Relaxed point defects in CoGaGe2 (Cmcm)

Each is one defect in a periodic cell, named by the atoms that it adds and removes. Nearby atoms may have rearranged, and its site needn't be the most stable one. Unless it was free, the lattice is the bulk crystal's, which may come from another functional.

In in place of one Co atom (Co15Ga16Ge32In, net moment 1.9 μB), relaxed in r2SCAN:
64
Lattice="7.3707 0 -7.6012 -7.3707 -8.4904 0 -14.7414 -16.9809 -15.2024" pbc="T T T"
In -14.734 -23.682 -20.902
Ga -12.575 -21.717 -20.901
Ge -11.049 -19.968 -19.331
Ge -16.76 -24.279 -19.163
Ge -9.2 -18.229 -18.652
Ge -14.738 -22.333 -18.47
Ga -7.366 -16.356 -17.153
Co -16.577 -23.025 -17.054
Ga -12.899 -20.596 -17.109
Co -11.053 -18.875 -17.101
Ga -11.053 -16.419 -17.1
Co -5.533 -14.532 -17.052
Ge -18.393 -22.403 -15.593
Ge -9.201 -18.191 -15.562
Ge -12.904 -18.228 -15.549
Ge -7.369 -13.996 -15.513
Ge -12.711 -15.787 -15.041
Ge -14.738 -20.069 -14.88
Ge -9.225 -15.77 -14.857
Ge -3.685 -11.478 -14.87
Co -16.594 -19.451 -13.301
Ga -14.736 -17.871 -13.3
Ga -11.063 -17.578 -13.301
Co -7.368 -15.165 -13.3
Co -11.016 -15.142 -13.301
Ga -9.208 -13.366 -13.301
Ga -5.525 -13.365 -13.301
Co -5.51 -10.957 -13.301
Ge -9.225 -15.769 -11.744
Ge -7.367 -11.579 -11.722
Ge -3.685 -11.478 -11.731
Ge -12.71 -15.788 -11.56
Ge -7.369 -13.997 -11.088
Ge -5.533 -9.738 -11.053
Ge -11.023 -13.912 -11.009
Ge -1.831 -9.7 -11.04
Co -9.208 -14.535 -9.548
Ga -9.209 -12.108 -9.491
Ga -5.528 -12.106 -9.492
Co -3.683 -10.385 -9.5
Co -7.366 -10.295 -9.517
Ga -3.681 -7.929 -9.502
Co 1.838 -6.042 -9.549
Ga 0.005 -7.865 -9.45
Ge 0.002 -5.353 -8.132
Ge -11.084 -13.914 -7.988
Ge -5.532 -9.699 -7.962
Ge 5.541 -1.248 -7.949
Ge -2.018 -7.298 -7.439
Ge -5.51 -7.279 -7.253
Ge 3.692 -2.987 -7.27
Ge -7.367 -11.496 -7.209
Co -9.23 -10.861 -5.699
Ga -7.365 -9.079 -5.7
Ga -3.667 -9.089 -5.699
Co -3.71 -6.653 -5.699
Ga -2.151 -4.736 -5.699
Co 1.867 -2.368 -5.699
Ge 0.003 -3.005 -4.19
Ge -5.509 -7.278 -4.146
Ge -3.713 -5.424 -3.411
Ge 1.839 -1.208 -3.437
Ga -1.837 -3.618 -1.908
Co 0.004 -1.804 -1.882

In in place of one Ga atom (Co16Ga15Ge32In), relaxed in r2SCAN:
64
Lattice="7.3707 0 -7.6012 -7.3707 -8.4904 0 -14.7414 -16.9809 -15.2024" pbc="T T T"
Co -14.737 -23.665 -20.902
Ga -12.891 -21.867 -20.902
Ge -16.584 -24.259 -19.351
Ge -11.041 -20.017 -19.348
Ge -14.737 -22.466 -18.653
Ge -9.209 -18.197 -18.651
Co -16.582 -23.041 -17.104
Ga -12.901 -20.608 -17.103
Co -11.052 -18.801 -17.102
Ga -11.053 -16.364 -17.102
Ga -7.368 -16.362 -17.092
Co -5.523 -14.55 -17.104
Ge -18.427 -22.438 -15.555
Ge -12.895 -18.197 -15.552
Ge -9.226 -18.204 -15.565
Ge -7.366 -13.927 -15.558
Ge -14.738 -19.991 -14.853
Ge -12.89 -15.768 -14.852
Ge -9.221 -15.735 -14.867
Ge -3.693 -11.526 -14.855
Co -16.581 -19.396 -13.301
Ga -14.737 -17.596 -13.301
Ga -11.047 -17.603 -13.301
Co -11.054 -15.166 -13.301
Co -7.367 -15.028 -13.301
Ga -9.214 -13.329 -13.301
Ga -5.519 -13.329 -13.301
Co -5.524 -10.906 -13.301
Ge -12.89 -15.768 -11.75
Ge -9.221 -15.735 -11.734
Ge -7.367 -11.501 -11.749
Ge -3.693 -11.526 -11.747
Ge -11.057 -13.947 -11.046
Ge -7.366 -13.927 -11.043
Ge -5.524 -9.707 -11.049
Ge -1.855 -9.714 -11.037
Co -9.211 -14.55 -9.497
Ga -9.203 -12.118 -9.5
Ga -5.53 -12.118 -9.499
Co -7.368 -10.303 -9.498
Co -3.682 -10.31 -9.5
Ga -3.682 -7.874 -9.5
Ga 0.003 -7.872 -9.508
Co 1.847 -6.06 -9.497
Ge -11.047 -13.947 -7.955
Ge -5.509 -9.713 -7.963
Ge -1.839 -9.706 -7.951
Ge 0.004 -5.484 -7.948
Ge -7.367 -11.552 -7.261
Ge -1.843 -7.278 -7.251
Ge -5.513 -7.244 -7.265
Ge 3.7 -3.036 -7.254
Co -9.246 -10.972 -5.699
In -7.367 -9.064 -5.699
Ga -3.683 -9.112 -5.7
Co -3.678 -6.675 -5.7
Ga -1.842 -4.886 -5.699
Co 1.884 -2.482 -5.699
Ge -5.512 -7.243 -4.133
Ge 0.004 -3.062 -4.138
Ge -3.676 -5.456 -3.444
Ge 1.862 -1.223 -3.437
Ga -1.833 -3.628 -1.899
Co 0.003 -1.813 -1.901

In in place of one Ge atom (Co16Ga16Ge31In), relaxed in r2SCAN:
64
Lattice="7.3707 0 -7.6012 -7.3707 -8.4904 0 -14.7414 -16.9809 -15.2024" pbc="T T T"
Co -14.741 -23.7 -20.984
Ga -12.898 -21.837 -20.915
Ge -16.593 -24.274 -19.37
Ge -11.061 -20.023 -19.362
Ge -9.22 -18.209 -18.66
In -14.741 -22.348 -18.636
Ga -12.867 -20.621 -17.086
Co -11.055 -18.808 -17.109
Ga -11.057 -16.374 -17.091
Ga -7.371 -16.361 -17.119
Co -16.675 -23.079 -17.029
Co -5.437 -14.588 -17.029
Ge -12.891 -18.198 -15.551
Ge -9.21 -18.196 -15.559
Ge -7.371 -13.985 -15.552
Ge -18.452 -22.432 -15.519
Ge -14.741 -20.028 -14.877
Ge -12.884 -15.772 -14.86
Ge -3.683 -11.51 -14.856
Ge -9.229 -15.769 -14.84
Co -16.58 -19.423 -13.312
Ga -14.741 -17.621 -13.317
Ga -11.051 -17.595 -13.296
Co -11.047 -15.168 -13.289
Co -7.371 -15.167 -13.294
Ga -9.208 -13.36 -13.302
Ga -5.533 -13.36 -13.302
Co -5.532 -10.932 -13.312
Ge -12.889 -15.783 -11.769
Ge -7.371 -11.518 -11.756
Ge -3.68 -11.533 -11.761
Ge -9.206 -15.766 -11.744
Ge -11.051 -13.968 -11.051
Ge -7.371 -13.949 -11.054
Ge -5.522 -9.719 -11.059
Ge -1.855 -9.696 -11.036
Co -9.204 -14.546 -9.503
Ga -9.214 -12.119 -9.504
Ga -5.528 -12.119 -9.504
Co -7.371 -10.307 -9.507
Co -3.686 -10.317 -9.508
Ga -3.684 -7.884 -9.49
Ga 0 -7.858 -9.498
Co 1.833 -6.056 -9.503
Ge -5.532 -9.706 -7.957
Ge 0 -5.469 -7.958
Ge -11.031 -13.942 -7.918
Ge -1.85 -9.707 -7.949
Ge -7.371 -11.523 -7.25
Ge -1.857 -7.281 -7.259
Ge 3.683 -3.02 -7.255
Ge -5.513 -7.278 -7.239
Co -9.237 -10.891 -5.725
Ga -7.371 -9.088 -5.746
Ga -3.69 -9.104 -5.695
Co -3.694 -6.678 -5.688
Ga -1.843 -4.856 -5.712
Co 1.867 -2.4 -5.725
Ge 0 -2.881 -4.187
Ge -5.536 -7.275 -4.143
Ge -3.69 -5.478 -3.449
Ge 1.855 -1.206 -3.435
Ga -1.874 -3.64 -1.883
Co 0 -1.779 -1.868
